Relaxed structures: In0.125Ga0.875As0.8125P0.1875/In0.25Al0.75P on In0.25Al0.75P(001)

Each layer is strained to the substrate's lattice, and an alloy is one quasirandom cell.

Bulk In0.125Ga0.875As0.8125P0.1875, strained in its (001) plane (13 As, 14 Ga, 2 In and 3 P atoms), relaxed in r2SCAN+rVV10:
32
Lattice="7.8758 0 0 0 7.8758 0 0 0 11.5035" pbc="T T T"
Ga 0.031 3.963 0.683
Ga 3.91 3.952 0.684
In 0.061 7.86 0.747
Ga 3.872 7.859 0.744
As 5.906 4.039 2.076
As 1.976 3.945 2.171
As 5.808 7.774 2.168
P 2.067 7.869 2.262
Ga 1.996 1.942 3.591
In 5.901 1.986 3.628
Ga 2.028 5.933 3.624
Ga 5.847 5.893 3.666
As 0.012 5.918 5.034
As 0.111 1.953 5.12
As 3.842 1.964 5.143
P 3.923 5.905 5.056
Ga 3.914 3.998 6.444
Ga 0.024 3.956 6.486
Ga 3.883 7.812 6.493
Ga 0.058 7.853 6.532
As 5.883 3.946 7.873
As 1.992 3.958 7.9
P 1.981 7.854 7.913
As 5.898 7.868 7.895
Ga 1.993 1.936 9.274
Ga 5.878 1.975 9.322
Ga 1.983 5.94 9.283
Ga 5.881 5.902 9.329
As 0.013 2.041 10.694
As 0.02 5.841 10.672
As 3.917 1.95 10.786
As 3.902 5.925 10.764

A superlattice of the two layers (17 Al, 19 As, 20 Ga, 11 In and 29 P atoms), relaxed in r2SCAN:
96
Lattice="7.8758 0 0 0 7.8758 0 0 0 33.9285" pbc="T T T"
Ga 7.859 3.972 0.738
Ga 3.953 3.954 0.777
In 0.036 7.856 0.765
Ga 3.911 7.861 0.775
As 1.965 3.947 2.187
As 5.913 4.041 2.187
As 5.816 7.771 2.232
P 2.069 7.869 2.254
Ga 1.995 1.939 3.599
Ga 2.027 5.937 3.636
In 5.907 1.975 3.693
Ga 5.849 5.903 3.733
As 0.026 5.922 5.065
P 3.91 5.911 5.087
As 0.13 1.95 5.15
As 3.828 1.963 5.168
Ga 0.034 3.956 6.508
Ga 3.908 3.998 6.469
Ga 3.876 7.816 6.519
Ga 0.067 7.853 6.554
As 5.887 3.946 7.888
As 1.992 3.958 7.927
P 1.979 7.855 7.932
As 5.902 7.868 7.904
Ga 1.99 1.93 9.285
Ga 5.883 1.97 9.331
Ga 1.982 5.947 9.295
Ga 5.889 5.906 9.34
As 0.018 2.034 10.707
As 0.027 5.85 10.688
As 3.917 1.935 10.778
As 3.903 5.937 10.756
Ga 3.903 3.95 12.139
Ga 0.047 3.962 12.184
In 0.07 7.862 12.279
Ga 3.874 7.858 12.254
As 5.887 4.036 13.512
As 2.008 3.943 13.658
As 5.803 7.775 13.68
P 2.082 7.868 13.792
Ga 2.037 1.958 15.104
In 5.874 2.019 15.092
Ga 2.059 5.913 15.135
Ga 5.826 5.855 15.119
As 7.863 5.806 16.444
As 0.098 2.065 16.541
P 3.96 5.884 16.583
As 3.871 1.976 16.688
Al 3.949 3.995 18.024
Al 7.866 3.961 18.019
Al 3.966 7.807 18.001
In 7.84 7.848 18.011
P 1.966 3.977 19.291
P 5.907 3.941 19.412
P 2.07 7.841 19.354
P 5.801 7.872 19.502
In 1.989 1.984 20.822
Al 5.884 1.984 20.822
Al 5.894 5.891 20.805
In 1.978 5.893 20.895
P 4.037 1.978 22.295
P 7.775 1.969 22.258
P 4.069 5.896 22.284
P 7.743 5.907 22.262
Al 3.982 3.948 23.598
Al 7.82 3.946 23.588
Al 3.986 7.863 23.599
Al 7.823 7.868 23.589
P 1.97 4.033 24.838
P 1.964 7.781 24.855
P 5.908 0.004 24.993
P 5.893 3.934 24.976
In 1.983 1.979 26.31
Al 5.891 1.979 26.307
Al 1.98 5.896 26.294
Al 5.894 5.897 26.304
P 7.862 5.814 27.605
P 7.758 2.063 27.695
P 3.951 5.917 27.674
P 4.054 1.959 27.763
Al 3.986 3.954 29.033
Al 7.807 3.959 29.067
Al 3.991 7.861 29.076
In 7.807 7.856 29.089
P 1.975 3.926 30.243
P 2.067 0.016 30.387
P 5.872 3.957 30.499
P 5.792 7.866 30.623
In 2.009 5.86 31.827
In 2.002 2.021 31.878
Al 5.866 2.004 31.905
Al 5.861 5.88 31.918
P 7.809 5.819 33.228
P 7.783 2.068 33.279
P 4.022 1.982 33.394
P 3.995 5.894 33.364
